Relaxed structures: P3121 AlPO4(10-10) on P3121 GeO2(10-10)

1 cell of AlPO4(10-10) on 2 of GeO2(10-10), with [1-210] along [1-210]; the film is strained by +3.8% and +0.7% in the plane and −2.1% along its normal. The learned potential PET-MAD placed the film on the substrate, for up to three pairs of terminations. DFT then relaxed up to 6 Å on each side of the interface, with the rest of the substrate held and the rest of the film rigid, and the same atoms of each slab alone.

The strained slab of P3121 AlPO4(10-10) alone (15 Al, 60 O and 15 P atoms), relaxed in r2SCAN+rVV10:
90
Lattice="4.9275 0 0 0 11.3015 0 0 0 38.4" pbc="T T F"
O 1.731 10.943 7.318
P 2.249 0.249 8.525
O 3.744 0.704 8.501
O 1.517 1.559 9.024
Al 4.792 1.854 9.136
O 2.415 4.481 9.69
O 2.141 10.626 9.815
O 4.338 2.915 10.357
P 3.322 4.054 10.747
O 4.214 5.162 11.362
Al 2.69 10.503 11.382
O 4.328 11.16 11.578
O 2.572 3.397 11.982
O 2.516 8.986 12.16
O 1.645 0.609 12.536
O 1.543 6.697 12.565
Al 0.013 5.843 12.738
P 0.107 0.279 12.868
Al 2.656 2.174 13.132
P 2.495 7.754 13.095
O 3.892 7.179 13.278
O 4.29 1.485 13.439
O 0.097 10.406 13.83
O 0.174 4.524 13.928
O 2.022 8.283 14.46
O 1.927 2.806 14.583
P 1.055 3.975 15.052
Al 1.071 9.626 15.054
O 1.923 5.145 15.523
O 2.018 10.973 15.645
O 0.165 3.436 16.168
O 0.09 8.907 16.297
O 3.942 0.782 16.767
O 4.108 6.598 16.769
P 2.538 0.216 16.976
Al 2.54 5.866 16.982
Al 0.075 2.08 17.273
P 0.075 7.731 17.28
O 1.645 1.351 17.488
O 1.478 7.164 17.489
O 2.554 10.341 17.958
O 2.628 4.507 18.083
O 4.486 8.283 18.609
O 4.391 2.806 18.732
P 3.519 3.975 19.201
Al 3.535 9.626 19.203
O 4.387 5.145 19.672
O 4.482 10.973 19.794
O 2.628 3.436 20.317
O 2.554 8.907 20.446
O 1.478 0.782 20.916
O 1.644 6.598 20.918
P 0.074 0.216 21.125
Al 0.076 5.866 21.131
Al 2.539 2.08 21.422
P 2.539 7.731 21.429
O 4.109 1.351 21.637
O 3.942 7.164 21.638
O 0.09 10.341 22.107
O 0.164 4.507 22.232
O 2.022 8.283 22.758
O 1.927 2.806 22.881
P 1.055 3.975 23.35
Al 1.071 9.626 23.352
O 1.923 5.145 23.821
O 2.018 10.973 23.943
O 0.177 3.43 24.48
O 0.117 8.84 24.603
O 4.307 6.454 24.975
O 3.897 0.77 25.118
P 2.501 0.198 25.304
Al 2.672 5.759 25.267
P 0.127 7.655 25.552
Al 0.018 2.101 25.654
O 1.547 1.248 25.849
O 1.663 7.324 25.888
O 2.535 10.263 26.238
O 2.571 4.527 26.416
O 4.345 8.059 26.848
O 4.223 2.765 27.049
Al 2.713 8.746 27.012
P 3.336 3.883 27.646
O 4.354 5.032 28.006
O 2.199 8.689 28.606
O 2.448 3.469 28.73
Al 4.785 6.151 29.183
O 1.517 6.441 29.298
O 3.739 7.241 29.928
P 2.256 7.722 29.86
O 1.698 8.298 31.07

The interface (15 Al, 30 Ge, 120 O and 15 P atoms), relaxed in r2SCAN+rVV10:
180
Lattice="4.9275 0 0 0 11.3015 0 0 0 57.6" pbc="T T F"
O 1.282 1.756 6.979
O 1.282 7.407 6.979
O 1.879 4.441 7.383
O 1.879 10.092 7.383
Ge 1.12 0.377 7.86
Ge 1.12 6.028 7.86
Ge 3.36 4.082 8.12
Ge 3.36 9.733 8.12
O 4.401 5.41 8.233
O 4.401 11.06 8.233
O 3.791 2.586 8.813
O 3.791 8.236 8.813
O 1.827 0.457 9.537
O 1.827 6.108 9.537
Ge 2.71 1.862 10.031
Ge 2.71 7.513 10.031
O 1.727 3.269 10.395
O 1.727 8.92 10.395
O 3.753 1.383 11.341
O 3.753 7.033 11.341
O 4.374 4.265 11.698
O 4.374 9.915 11.698
Ge 1.099 3.767 11.946
Ge 1.099 9.418 11.946
Ge 3.564 0 12.396
Ge 3.564 5.651 12.396
O 1.905 5.162 12.63
O 1.905 10.813 12.63
O 1.296 2.372 12.982
O 1.296 8.023 12.982
O 4.19 0.488 13.95
O 4.19 6.139 13.95
Ge 0.264 1.884 14.302
Ge 0.264 7.534 14.302
O 4.19 3.279 14.653
O 4.19 8.93 14.653
O 1.296 1.395 15.621
O 1.296 7.046 15.621
O 1.905 4.255 15.973
O 1.905 9.906 15.973
Ge 3.564 3.767 16.207
Ge 3.564 9.418 16.207
Ge 1.1 0 16.664
Ge 1.1 5.651 16.664
O 4.369 5.162 16.898
O 4.369 10.813 16.898
O 3.76 2.372 17.25
O 3.76 8.023 17.25
O 1.726 0.488 18.217
O 1.726 6.139 18.217
Ge 2.727 1.884 18.569
Ge 2.727 7.534 18.569
O 1.726 3.279 18.921
O 1.726 8.93 18.921
O 3.76 1.395 19.888
O 3.76 7.046 19.888
O 4.369 4.255 20.24
O 4.369 9.906 20.24
Ge 1.1 3.767 20.474
Ge 1.1 9.418 20.474
Ge 3.564 0 20.931
Ge 3.564 5.651 20.931
O 1.905 5.162 21.165
O 1.905 10.813 21.165
O 1.296 2.372 21.517
O 1.296 8.023 21.517
O 4.211 0.459 22.472
O 4.253 6.091 22.471
Ge 0.325 1.811 22.84
Ge 0.336 7.466 22.868
O 4.278 3.169 23.347
O 4.217 8.758 23.393
O 1.496 1.239 23.981
O 1.446 6.993 24.141
O 2.004 4.189 24.595
O 2.038 9.83 24.809
Ge 3.679 3.783 24.852
Ge 3.7 9.323 24.958
Ge 1.228 0.024 25.205
Ge 1.25 5.636 25.224
O 4.492 10.832 25.311
O 4.491 5.239 25.387
O 3.864 2.625 26.136
O 3.901 8.052 26.175
O 1.524 0.929 26.658
O 1.983 5.964 26.78
Ge 2.878 1.804 27.298
Ge 2.693 7.469 27.31
O 1.491 8.67 27.458
O 3.963 0.439 27.714
O 2.495 2.603 28.778
Al 1.114 9.41 28.947
O 3.359 7.113 28.986
O 4.36 9.745 29.109
O 2.117 10.81 29.119
P 3.62 11.065 29.055
O 4.015 0.707 30.168
O 1.528 8.336 30.239
Al 2.833 2.002 30.385
P 2.719 7.404 30.397
O 2.187 6.087 30.959
O 1.571 1.125 31.196
O 3.726 8.041 31.362
O 3.584 3.022 31.55
O 0.421 10.385 32.061
P 1.507 0.115 32.337
O 4.644 5.067 32.328
Al 1.321 5.696 32.435
Al 4.007 9.388 32.518
O 2.783 10.605 32.529
P 3.702 3.942 32.753
O 2.329 4.481 33.148
O 1.179 7.101 33.44
O 1.293 0.964 33.582
O 4.219 3.223 33.997
O 4.314 8.7 34.12
Al 0.243 1.879 34.591
P 0.259 7.531 34.589
O 4.318 6.361 35.06
O 4.223 0.532 35.182
O 1.149 8.07 35.705
O 1.224 2.599 35.834
O 2.133 4.908 36.306
O 2.299 10.724 36.305
Al 3.701 5.64 36.519
P 3.703 11.289 36.513
P 1.238 3.774 36.817
Al 1.239 9.425 36.811
O 4.763 4.342 37.026
O 4.596 10.155 37.025
O 3.687 1.164 37.495
O 3.613 6.998 37.62
O 1.756 3.223 38.146
O 1.85 8.7 38.269
Al 2.706 1.879 38.74
P 2.723 7.531 38.738
O 1.854 6.361 39.209
O 1.759 0.532 39.331
O 3.612 8.07 39.854
O 3.687 2.599 39.983
O 4.597 4.908 40.455
O 4.763 10.724 40.453
Al 1.238 5.64 40.668
P 1.239 11.289 40.661
P 3.702 3.774 40.966
Al 3.703 9.425 40.959
O 2.299 4.342 41.175
O 2.132 10.155 41.174
O 1.223 1.164 41.644
O 1.149 6.998 41.769
O 4.219 3.223 42.295
O 4.314 8.7 42.418
Al 0.243 1.879 42.889
P 0.259 7.531 42.887
O 4.318 6.361 43.358
O 4.223 0.532 43.48
O 1.137 8.076 44.017
O 1.197 2.665 44.14
O 1.934 5.052 44.512
O 2.344 10.736 44.655
P 3.74 0.006 44.841
Al 3.569 5.747 44.804
P 1.186 3.851 45.089
Al 1.295 9.405 45.191
O 4.578 4.181 45.425
O 4.694 10.258 45.386
O 3.706 1.243 45.775
O 3.67 6.979 45.953
O 1.896 3.447 46.385
Al 3.528 2.76 46.549
O 2.018 8.741 46.586
P 2.905 7.623 47.184
O 1.887 6.474 47.543
O 4.042 2.817 48.143
O 3.793 8.036 48.267
Al 1.455 5.355 48.72
O 4.724 5.065 48.835
P 3.985 3.784 49.397
O 2.502 4.264 49.465
O 4.543 3.208 50.607
